Relaxed structures from a DFT study of Sc at the Σ5 (210)[001] symmetric tilt grain boundary in fcc Ir

They can include metastable forms and reference structures, such as a clean host or a free molecule. Learned potentials proposed many of the starting structures, and made any amorphous part.

A periodic cell (Ir149Sc), relaxed in r2SCAN with the first 25 atoms held:
150
Lattice="9.6125 4.2988 0 0 8.5976 0 0 0 26.6006" pbc="T T T"
Ir 0 0.479 1.174
Ir 1.923 4.778 1.174
Ir 5.767 4.778 1.174
Ir 3.845 9.077 1.174
Ir 7.69 9.077 1.174
Ir 0 3.017 1.84
Ir 3.845 3.017 1.84
Ir 1.923 7.316 1.84
Ir 5.767 7.316 1.84
Ir 7.69 11.615 1.84
Ir 0 2.996 24.702
Ir 3.845 2.996 24.702
Ir 1.923 7.295 24.702
Ir 5.767 7.295 24.702
Ir 7.69 11.594 24.702
Ir 0 0.45 25.368
Ir 1.923 4.749 25.368
Ir 5.767 4.749 25.368
Ir 3.845 9.048 25.368
Ir 7.69 9.048 25.368
Ir 1.922 2.208 26.577
Ir 0 6.507 26.577
Ir 3.845 6.507 26.577
Ir 7.69 6.507 26.577
Ir 5.767 10.806 26.577
Ir 1.923 1.301 2.746
Ir 0 5.599 2.747
Ir 3.845 5.6 2.746
Ir 7.69 5.599 2.747
Ir 5.767 9.898 2.747
Ir 1.922 3.858 3.643
Ir 5.767 3.859 3.643
Ir 0 8.157 3.642
Ir 3.845 8.157 3.643
Ir 7.689 8.157 3.642
Ir 3.845 2.158 4.447
Ir 0 2.158 4.45
Ir 1.922 6.456 4.45
Ir 5.767 6.456 4.45
Ir 7.689 10.756 4.451
Ir 3.844 4.732 5.325
Ir 7.69 4.733 5.322
Ir 1.922 9.031 5.325
Ir 5.766 9.031 5.325
Ir 9.611 9.032 5.322
Ir 1.922 3.017 6.227
Ir 5.768 3.017 6.227
Ir -0.001 7.316 6.226
Ir 3.845 7.315 6.227
Ir 7.69 7.316 6.226
Ir 1.922 5.608 7.005
Ir 5.768 5.608 7.005
Ir 9.611 5.608 7.005
Ir 3.845 9.908 7.004
Ir 7.69 9.906 7.005
Ir 0 3.891 7.91
Ir 3.845 3.89 7.909
Ir 7.69 3.891 7.91
Ir 1.924 8.191 7.908
Ir 5.766 8.191 7.908
Ir 1.924 2.168 8.784
Ir 0 6.467 8.78
Ir 3.845 6.464 8.784
Ir 7.689 6.467 8.78
Ir 5.766 10.766 8.784
Ir 0.002 0.468 9.588
Ir 1.922 4.768 9.588
Ir 5.766 4.768 9.588
Ir 3.845 9.065 9.591
Ir 7.688 9.065 9.588
Ir 0 3.018 10.484
Ir 3.845 3.032 10.491
Ir 1.922 7.323 10.484
Ir 5.767 7.323 10.484
Ir 7.689 11.616 10.484
Ir 1.922 1.306 11.401
Ir 0.004 5.599 11.388
Ir 3.845 5.611 11.402
Ir 7.686 5.599 11.389
Ir 5.766 9.903 11.401
Ir 3.845 8.171 12.044
Ir 1.917 3.852 12.062
Ir 5.772 3.852 12.062
Ir 7.691 8.139 12.057
Ir 9.61 12.438 12.057
Ir 9.587 6.404 13.214
Ir 7.716 10.703 13.213
Ir 3.845 2.087 13.302
Ir 1.907 6.385 13.282
Ir 5.784 6.385 13.283
Ir 1.912 3.835 14.472
Ir 5.78 3.834 14.471
Ir 3.846 8.1 14.45
Ir 7.693 8.125 14.466
Ir 9.611 12.425 14.466
Ir 1.902 1.298 15.113
Ir 3.846 5.612 15.14
Ir 7.72 5.572 15.121
Ir 5.789 9.895 15.113
Ir 9.584 9.871 15.122
Ir 3.845 3.022 16.031
Ir 1.921 7.289 16.029
Ir 5.77 7.289 16.029
Ir 9.608 7.31 16.053
Ir 7.696 11.61 16.053
Ir 0.022 0.444 16.943
Ir 1.918 4.742 16.946
Ir 5.773 4.742 16.946
Ir 7.668 9.042 16.942
Sc 3.846 9.054 16.923
Ir 1.901 2.155 17.755
Ir 3.845 6.418 17.759
Ir 7.693 6.447 17.752
Ir 9.61 10.746 17.752
Ir 5.79 10.753 17.754
Ir 3.846 3.825 18.626
Ir 7.712 3.895 18.637
Ir 1.911 8.153 18.635
Ir 5.78 8.153 18.634
Ir 9.591 8.194 18.638
Ir 0.004 1.275 19.528
Ir 1.924 5.581 19.529
Ir 5.766 5.58 19.529
Ir 3.845 9.886 19.528
Ir 7.687 9.873 19.528
Ir 1.919 2.989 20.308
Ir 5.773 2.988 20.308
Ir 3.846 7.299 20.293
Ir 7.71 7.279 20.334
Ir 9.595 11.578 20.333
Ir 0.001 4.708 21.221
Ir 3.845 4.707 21.214
Ir 7.689 4.707 21.221
Ir 1.926 9.005 21.212
Ir 5.764 9.004 21.212
Ir 0.001 2.13 22.082
Ir 3.846 2.141 22.115
Ir 1.926 6.432 22.087
Ir 5.766 6.432 22.087
Ir 7.69 10.728 22.082
Ir 1.921 3.833 22.897
Ir 5.769 3.833 22.897
Ir 0.003 8.13 22.901
Ir 3.845 8.136 22.892
Ir 7.689 8.13 22.901
Ir 1.918 1.276 23.791
Ir 3.845 5.577 23.79
Ir 7.691 5.576 23.795
Ir 5.772 9.873 23.792
Ir 9.611 9.876 23.795

A slab (Ir149Sc), relaxed in r2SCAN with the first 25 atoms held:
150
Lattice="9.6125 4.2988 0 0 8.5976 0 0 0 38" pbc="T T F"
Ir 3.841 2.992 17.566
Ir 1.919 7.29 17.566
Ir 5.764 7.291 17.566
Ir 9.609 7.291 17.566
Ir 7.686 11.589 17.566
Ir 1.919 4.738 18.228
Ir 5.764 4.738 18.228
Ir 9.609 4.738 18.228
Ir 3.841 9.037 18.228
Ir 7.686 9.037 18.228
Ir 1.919 2.225 19.44
Ir 3.841 6.523 19.44
Ir 7.686 6.523 19.44
Ir 5.764 10.822 19.44
Ir 9.609 10.822 19.44
Ir 1.919 4.814 20.633
Ir 5.764 4.814 20.633
Ir 9.609 4.814 20.633
Ir 3.841 9.113 20.633
Ir 7.686 9.113 20.633
Ir 3.841 3.043 21.301
Ir 1.919 7.341 21.301
Ir 5.764 7.341 21.301
Ir 9.609 7.341 21.301
Ir 7.686 11.64 21.301
Sc 3.844 2.16 6.234
Ir 0.02 2.106 6.505
Ir 1.896 6.409 6.504
Ir 5.794 6.407 6.503
Ir 7.67 10.703 6.505
Ir 1.871 3.84 7.242
Ir 5.816 3.839 7.243
Ir -0.001 8.135 7.239
Ir 7.687 8.134 7.239
Ir 3.844 8.061 7.291
Ir 3.845 5.457 7.932
Ir 1.967 1.231 7.954
Ir 7.713 5.558 8.017
Ir 5.721 9.828 7.954
Ir 9.586 9.857 8.018
Ir 3.843 2.991 8.872
Ir 1.906 7.309 8.932
Ir 5.782 7.309 8.931
Ir 9.605 7.294 8.926
Ir 7.696 11.593 8.926
Ir 1.927 4.716 9.799
Ir 5.759 4.716 9.8
Ir 9.599 4.718 9.821
Ir 3.844 9.035 9.778
Ir 7.7 9.017 9.821
Ir 1.929 2.126 10.597
Ir 3.843 6.419 10.592
Ir 7.69 6.424 10.629
Ir 5.757 10.723 10.597
Ir 9.608 10.723 10.629
Ir 0.001 3.844 11.482
Ir 7.684 3.845 11.482
Ir 3.843 3.858 11.514
Ir 1.923 8.148 11.489
Ir 5.762 8.148 11.488
Ir 0 1.263 12.375
Ir 1.916 5.563 12.367
Ir 5.768 5.563 12.368
Ir 3.842 9.866 12.367
Ir 7.684 9.861 12.375
Ir 1.914 2.975 13.167
Ir 5.771 2.974 13.166
Ir 3.842 7.275 13.165
Ir 7.688 7.274 13.177
Ir 9.61 11.573 13.177
Ir 3.842 4.694 14.069
Ir 7.686 4.699 14.086
Ir 1.919 9.001 14.084
Ir 5.765 9.001 14.083
Ir 9.611 8.998 14.086
Ir 3.842 2.116 14.947
Ir 1.919 6.419 14.94
Ir 5.765 6.419 14.941
Ir 9.608 6.418 14.943
Ir 7.689 10.716 14.943
Ir 1.92 3.82 15.751
Ir 5.764 3.82 15.751
Ir 3.842 8.116 15.75
Ir 7.687 8.119 15.753
Ir 9.609 12.417 15.753
Ir 3.841 5.566 16.644
Ir 1.918 1.273 16.657
Ir 7.685 5.57 16.657
Ir 5.764 9.871 16.657
Ir 9.609 9.869 16.657
Ir 1.919 1.323 22.217
Ir 3.841 5.622 22.216
Ir 7.686 5.621 22.217
Ir 5.763 9.92 22.217
Ir 9.608 9.92 22.217
Ir 1.919 3.885 23.098
Ir 5.765 3.884 23.098
Ir 3.842 8.183 23.098
Ir 7.687 8.183 23.098
Ir 9.61 12.482 23.098
Ir 3.841 2.182 23.914
Ir 1.919 6.48 23.914
Ir 5.764 6.48 23.914
Ir 9.608 6.48 23.914
Ir 7.686 10.779 23.914
Ir 3.842 4.752 24.798
Ir 7.687 4.752 24.798
Ir 1.92 9.051 24.798
Ir 5.765 9.051 24.798
Ir 9.61 9.051 24.798
Ir 1.919 3.038 25.672
Ir 5.764 3.038 25.672
Ir 3.841 7.337 25.672
Ir 7.686 7.337 25.672
Ir 9.609 11.635 25.672
Ir 1.92 5.63 26.498
Ir 5.765 5.63 26.498
Ir 9.61 5.63 26.498
Ir 3.842 9.929 26.498
Ir 7.687 9.928 26.498
Ir 3.842 3.906 27.381
Ir 7.687 3.906 27.381
Ir 1.92 8.205 27.381
Ir 5.764 8.205 27.381
Ir 9.609 8.205 27.381
Ir 1.921 2.207 28.215
Ir 3.843 6.506 28.215
Ir 7.688 6.506 28.215
Ir 5.766 10.805 28.215
Ir 9.611 10.805 28.215
Ir 1.919 4.79 29.068
Ir 5.764 4.79 29.068
Ir 9.609 4.79 29.068
Ir 3.842 9.089 29.068
Ir 7.687 9.089 29.068
Ir -0.001 3.008 30.011
Ir 3.844 3.008 30.011
Ir 1.922 7.307 30.011
Ir 5.767 7.307 30.011
Ir 7.689 11.606 30.011
Ir 1.921 1.306 30.764
Ir 3.843 5.605 30.764
Ir 7.688 5.605 30.764
Ir 5.766 9.904 30.764
Ir 9.611 9.904 30.764
Ir 1.922 3.89 31.499
Ir 5.767 3.89 31.499
Ir 0 8.189 31.499
Ir 3.845 8.189 31.499
Ir 7.69 8.189 31.499

A slab (Ir149Sc), relaxed in r2SCAN with the first 25 atoms held:
150
Lattice="9.6125 4.2988 0 0 8.5976 0 0 0 38" pbc="T T F"
Ir 3.841 2.992 17.566
Ir 1.919 7.29 17.566
Ir 5.764 7.291 17.566
Ir 9.609 7.291 17.566
Ir 7.686 11.589 17.566
Ir 1.919 4.738 18.228
Ir 5.764 4.738 18.228
Ir 9.609 4.738 18.228
Ir 3.841 9.037 18.228
Ir 7.686 9.037 18.228
Ir 1.919 2.225 19.44
Ir 3.841 6.523 19.44
Ir 7.686 6.523 19.44
Ir 5.764 10.822 19.44
Ir 9.609 10.822 19.44
Ir 1.919 4.814 20.633
Ir 5.764 4.814 20.633
Ir 9.609 4.814 20.633
Ir 3.841 9.113 20.633
Ir 7.686 9.113 20.633
Ir 3.841 3.043 21.301
Ir 1.919 7.341 21.301
Ir 5.764 7.341 21.301
Ir 9.609 7.341 21.301
Ir 7.686 11.64 21.301
Ir 0.022 2.103 6.529
Ir 1.905 6.414 6.513
Ir 5.782 6.413 6.512
Ir 7.665 10.701 6.529
Ir 0.011 8.135 7.244
Ir 7.674 8.135 7.245
Ir 1.867 3.836 7.28
Ir 5.818 3.834 7.281
Ir 3.843 8.069 7.304
Ir 1.97 1.254 7.985
Ir 3.844 5.48 7.959
Ir 7.691 5.532 7.998
Ir 9.606 9.83 7.997
Ir 5.714 9.851 7.983
Ir 3.842 2.995 8.868
Ir 1.918 7.31 8.937
Ir 5.767 7.31 8.937
Ir 9.589 7.297 8.932
Ir 7.709 11.596 8.932
Ir 0.004 0.43 9.807
Ir 1.926 4.724 9.806
Ir 5.757 4.724 9.807
Ir 3.842 9.045 9.781
Ir 7.681 9.028 9.808
Ir 1.926 2.13 10.6
Ir 3.842 6.423 10.615
Ir 7.691 6.428 10.622
Ir 5.758 10.727 10.599
Ir 9.606 10.727 10.622
Ir 3.842 3.848 11.497
Ir 7.695 3.854 11.483
Ir 1.922 8.147 11.491
Ir 5.761 8.146 11.49
Ir 9.6 8.153 11.483
Ir 1.914 5.56 12.363
Ir 5.768 5.56 12.364
Ir 9.611 5.566 12.375
Ir 3.841 9.866 12.366
Ir 7.684 9.865 12.375
Ir 1.914 2.975 13.165
Ir 5.769 2.975 13.165
Ir 3.842 7.277 13.172
Ir 7.684 7.274 13.176
Ir 9.611 11.573 13.176
Ir 3.842 4.692 14.065
Ir 7.686 4.7 14.086
Ir 1.919 9.001 14.085
Ir 5.764 9.001 14.085
Ir 9.609 8.999 14.086
Ir 3.841 2.117 14.946
Ir 1.919 6.418 14.942
Ir 5.765 6.418 14.943
Ir 9.609 6.418 14.941
Ir 7.687 10.717 14.941
Ir 1.92 3.822 15.75
Ir 5.762 3.822 15.75
Ir 3.842 8.115 15.75
Ir 7.686 8.118 15.752
Ir 9.61 12.417 15.753
Ir 3.841 5.567 16.646
Ir 1.919 1.274 16.657
Ir 7.686 5.57 16.656
Ir 5.762 9.872 16.657
Ir 9.608 9.869 16.656
Ir 1.917 1.322 22.216
Ir 3.841 5.623 22.216
Ir 7.685 5.623 22.216
Ir 5.764 9.92 22.216
Ir 9.61 9.922 22.216
Ir 1.92 3.884 23.096
Ir 5.764 3.884 23.096
Ir 3.842 8.186 23.097
Ir 7.688 8.184 23.098
Ir 9.609 12.483 23.097
Ir 3.841 2.181 23.915
Ir 1.92 6.481 23.92
Ir 5.762 6.481 23.92
Ir 9.607 6.48 23.913
Ir 7.688 10.779 23.912
Ir 3.842 4.754 24.793
Ir 7.686 4.754 24.796
Ir 1.919 9.053 24.801
Ir 5.765 9.053 24.801
Ir 9.61 9.053 24.796
Ir 1.916 3.038 25.667
Ir 5.767 3.039 25.668
Ir 3.841 7.34 25.674
Ir 7.689 7.338 25.671
Ir 9.606 11.637 25.671
Ir 1.923 5.636 26.495
Ir 5.76 5.636 26.495
Ir 9.61 5.627 26.499
Ir 3.842 9.931 26.502
Ir 7.686 9.926 26.499
Ir 0.007 3.905 27.374
Ir 3.842 3.918 27.358
Ir 7.676 3.906 27.375
Ir 1.918 8.208 27.389
Ir 5.766 8.208 27.389
Ir 1.921 2.205 28.22
Ir 3.843 6.501 28.239
Ir 7.688 6.506 28.209
Ir 5.766 10.803 28.22
Ir 9.611 10.805 28.209
Ir 1.917 4.789 29.06
Ir 5.766 4.79 29.06
Ir 9.585 4.786 29.058
Ir 3.842 9.089 29.074
Ir 7.71 9.085 29.058
Ir 0.009 3.019 30.003
Ir 3.844 3.022 29.993
Ir 1.917 7.304 30.019
Ir 5.771 7.304 30.019
Ir 7.679 11.617 30.003
Ir 1.92 1.292 30.794
Ir 3.843 5.584 30.787
Ir 7.7 5.62 30.765
Ir 5.768 9.89 30.793
Ir 9.599 9.92 30.765
Ir 1.914 3.894 31.53
Ir 5.774 3.894 31.53
Ir 3.844 8.175 31.512
Ir 7.703 8.191 31.502
Ir 9.598 12.49 31.503
Sc 3.843 2.189 32.562

A slab (Ir149Sc), relaxed in r2SCAN with the first 25 atoms held:
150
Lattice="9.6125 4.2988 0 0 8.5976 0 0 0 38" pbc="T T F"
Ir 3.841 2.992 17.566
Ir 1.919 7.29 17.566
Ir 5.764 7.291 17.566
Ir 9.609 7.291 17.566
Ir 7.686 11.589 17.566
Ir 1.919 4.738 18.228
Ir 5.764 4.738 18.228
Ir 9.609 4.738 18.228
Ir 3.841 9.037 18.228
Ir 7.686 9.037 18.228
Ir 1.919 2.225 19.44
Ir 3.841 6.523 19.44
Ir 7.686 6.523 19.44
Ir 5.764 10.822 19.44
Ir 9.609 10.822 19.44
Ir 1.919 4.814 20.633
Ir 5.764 4.814 20.633
Ir 9.609 4.814 20.633
Ir 3.841 9.113 20.633
Ir 7.686 9.113 20.633
Ir 3.841 3.043 21.301
Ir 1.919 7.341 21.301
Ir 5.764 7.341 21.301
Ir 9.609 7.341 21.301
Ir 7.686 11.64 21.301
Ir 0 2.114 6.498
Ir 3.845 2.114 6.498
Ir 1.923 6.413 6.498
Ir 5.768 6.413 6.498
Ir 7.69 10.711 6.498
Ir 1.921 3.822 7.243
Ir 5.766 3.822 7.243
Ir 3.844 8.121 7.243
Ir 7.689 8.12 7.243
Ir 9.611 12.419 7.243
Ir 1.921 1.224 7.984
Ir 3.844 5.523 7.984
Ir 7.689 5.523 7.984
Ir 5.766 9.822 7.984
Ir 9.611 9.822 7.984
Ir 3.843 3.007 8.925
Ir 1.921 7.306 8.925
Ir 5.766 7.306 8.925
Ir 9.611 7.306 8.925
Ir 7.688 11.605 8.925
Ir 1.921 4.727 9.799
Ir 5.766 4.727 9.799
Ir 9.611 4.727 9.799
Ir 3.843 9.026 9.799
Ir 7.688 9.025 9.799
Ir 1.921 2.123 10.61
Ir 3.843 6.422 10.61
Ir 7.688 6.422 10.61
Ir 5.766 10.72 10.61
Ir 9.611 10.72 10.61
Ir 3.843 3.845 11.49
Ir 7.688 3.845 11.489
Ir 1.92 8.144 11.489
Ir 5.765 8.144 11.49
Ir 9.61 8.144 11.49
Ir 1.919 5.56 12.367
Ir 5.764 5.56 12.367
Ir 9.609 5.56 12.367
Ir 3.842 9.859 12.367
Ir 7.687 9.858 12.367
Ir 1.92 2.973 13.17
Ir 5.765 2.973 13.17
Ir 3.843 7.272 13.17
Ir 7.687 7.272 13.17
Ir 9.61 11.57 13.17
Ir 3.842 4.699 14.084
Ir 7.687 4.699 14.085
Ir 1.919 8.997 14.084
Ir 5.764 8.997 14.085
Ir 9.61 8.997 14.085
Ir 3.842 2.118 14.94
Ir 1.92 6.417 14.94
Ir 5.765 6.417 14.94
Ir 9.61 6.417 14.94
Ir 7.687 10.715 14.94
Ir 1.919 3.818 15.751
Ir 5.764 3.818 15.751
Ir 3.842 8.117 15.751
Ir 7.687 8.117 15.751
Ir 9.609 12.416 15.751
Ir 1.918 1.272 16.655
Ir 3.841 5.571 16.656
Ir 7.686 5.571 16.656
Ir 5.763 9.87 16.656
Ir 9.608 9.87 16.656
Ir 1.919 1.322 22.211
Ir 3.841 5.625 22.213
Ir 7.685 5.624 22.213
Ir 5.764 9.923 22.213
Ir 9.609 9.923 22.213
Ir 1.92 3.881 23.104
Ir 5.765 3.885 23.099
Ir 3.842 8.187 23.098
Ir 7.687 8.184 23.098
Ir 9.61 12.486 23.098
Ir 3.843 2.183 23.919
Ir 1.919 6.483 23.914
Ir 5.764 6.481 23.91
Ir 9.607 6.482 23.919
Ir 7.686 10.78 23.909
Ir 3.843 4.755 24.792
Ir 7.692 4.757 24.788
Ir 1.919 9.053 24.8
Ir 5.76 9.056 24.789
Ir 9.608 9.055 24.792
Ir 1.919 3.041 25.669
Ir 5.764 3.039 25.681
Ir 0 7.341 25.671
Ir 3.838 7.341 25.671
Ir 7.686 7.338 25.681
Ir 0.005 1.329 26.511
Ir 1.92 5.63 26.498
Ir 5.766 5.631 26.487
Ir 3.835 9.926 26.511
Ir 7.685 9.93 26.487
Ir 0 3.905 27.373
Ir 3.838 3.905 27.374
Ir 7.682 3.904 27.351
Ir 1.919 8.214 27.409
Ir 5.768 8.203 27.351
Ir 3.846 6.506 28.214
Ir 7.697 6.499 28.224
Ir 5.756 10.797 28.225
Ir 9.607 10.805 28.214
Ir 1.92 2.194 28.274
Ir 5.788 4.802 29.049
Ir 7.663 9.101 29.049
Ir 0.011 0.484 29.101
Ir 1.92 4.766 29.063
Ir 3.827 9.082 29.101
Ir 7.66 11.61 29.949
Ir 0.007 3.034 29.989
Ir 3.834 3.035 29.99
Ir 1.921 7.304 30.008
Ir 5.795 7.31 29.951
Ir 3.883 5.603 30.745
Ir 9.57 9.902 30.746
Ir 7.722 5.595 30.779
Ir 5.731 9.893 30.779
Sc 1.921 1.409 31.154
Ir 5.776 3.882 31.49
Ir 3.912 8.117 31.515
Ir 7.68 8.182 31.489
Ir 9.542 12.415 31.515
Ir 1.921 4.125 31.564
